Relaxed crystal structures

NdMo6S8 (R-3), relaxed in r2SCAN+rVV10:
{"group": "R-3", "cell": {"a": 9.101, "c": 11.474}, "sites": [["Nd", "3a", 0, 0, 0], ["Mo", "18f", 0.0161, 0.1754, 0.4035], ["S", "6c", 0, 0, 0.2427], ["S", "18f", -0.0004, 0.3745, 0.2498]]}

CaMo6S8 (R-3), relaxed in r2SCAN+rVV10:
{"group": "R-3", "cell": {"a": 9.16, "c": 11.359}, "sites": [["Ca", "3a", 0, 0, 0], ["Mo", "18f", 0.0163, 0.1743, 0.4019], ["S", "6c", 0, 0, 0.2392], ["S", "18f", 0.004, 0.3759, 0.25]]}

CaMo6Se8 (R-3), relaxed in r2SCAN+rVV10:
{"group": "R-3", "cell": {"a": 9.521, "c": 11.872}, "sites": [["Ca", "3a", 0, 0, 0], ["Mo", "18f", 0.016, 0.1683, 0.4066], ["Se", "6c", 0, 0, 0.2386], ["Se", "18f", -0.0013, 0.3714, 0.2501]]}

CaMo6Te8 (R-3), relaxed in r2SCAN+rVV10:
{"group": "R-3", "cell": {"a": 10.106, "c": 12.659}, "sites": [["Ca", "3a", 0, 0, 0], ["Mo", "18f", 0.0121, 0.1591, 0.4119], ["Te", "6c", 0, 0, 0.2378], ["Te", "18f", -0.0024, 0.3626, 0.2503]]}

NdMo6Se4S4 (R3), no spin, relaxed in r2SCAN+rVV10:
{"group": "R3", "cell": {"a": 9.316, "c": 11.704}, "sites": [["Nd", "3a", 0, 0, 0], ["Mo", "9b", 0.0149, 0.1705, 0.4137], ["Mo", "9b", -0.0161, -0.1725, 0.6028], ["Se", "3a", 0, 0, 0.2433], ["S", "3a", 0, 0, 0.7601], ["Se", "9b", -0.0106, 0.3667, 0.2571], ["S", "9b", -0.0086, -0.3782, 0.7572]]}

NdMo6Te4Se4 (R3), no spin, relaxed in r2SCAN+rVV10:
{"group": "R3", "cell": {"a": 9.853, "c": 12.326}, "sites": [["Nd", "3a", 0, 0, 0], ["Mo", "9b", 0.0121, 0.1619, 0.4241], ["Mo", "9b", -0.014, -0.1635, 0.604], ["Te", "3a", 0, 0, 0.2448], ["Se", "3a", 0, 0, 0.7654], ["Te", "9b", -0.0131, 0.3595, 0.2641], ["Se", "9b", -0.0115, -0.3748, 0.7634]]}

NdW6S8 (R-3), relaxed in r2SCAN+rVV10:
{"group": "R-3", "cell": {"a": 9.11, "c": 11.457}, "sites": [["Nd", "3a", 0, 0, 0], ["W", "18f", 0.0163, 0.1759, 0.403], ["S", "6c", 0, 0, 0.2414], ["S", "18f", -0.0018, 0.3742, 0.2495]]}

NdMo6Se8 (R-3), relaxed in r2SCAN+rVV10:
{"group": "R-3", "cell": {"a": 9.47, "c": 11.963}, "sites": [["Nd", "3a", 0, 0, 0], ["Mo", "18f", 0.0156, 0.1692, 0.4074], ["Se", "6c", 0, 0, 0.241], ["Se", "18f", -0.0043, 0.3696, 0.25]]}

NdW6Se8 (R-3), relaxed in r2SCAN+rVV10:
{"group": "R-3", "cell": {"a": 9.492, "c": 11.946}, "sites": [["Nd", "3a", 0, 0, 0], ["W", "18f", 0.0154, 0.169, 0.4072], ["Se", "6c", 0, 0, 0.2393], ["Se", "18f", -0.0058, 0.3687, 0.2501]]}

NdMo6Te8 (R-3), relaxed in r2SCAN+rVV10:
{"group": "R-3", "cell": {"a": 10.066, "c": 12.73}, "sites": [["Nd", "3a", 0, 0, 0], ["Mo", "18f", 0.0121, 0.1601, 0.4124], ["Te", "6c", 0, 0, 0.2399], ["Te", "18f", -0.005, 0.3618, 0.2505]]}

NdMo6Se8 (R-3), relaxed in PBEsol:
{"group": "R-3", "cell": {"a": 9.347, "c": 11.904}, "sites": [["Nd", "3a", 0, 0, 0], ["Mo", "18f", 0.0169, 0.1726, 0.4059], ["Se", "6c", 0, 0, 0.2407], ["Se", "18f", -0.0057, 0.3689, 0.2485]]}
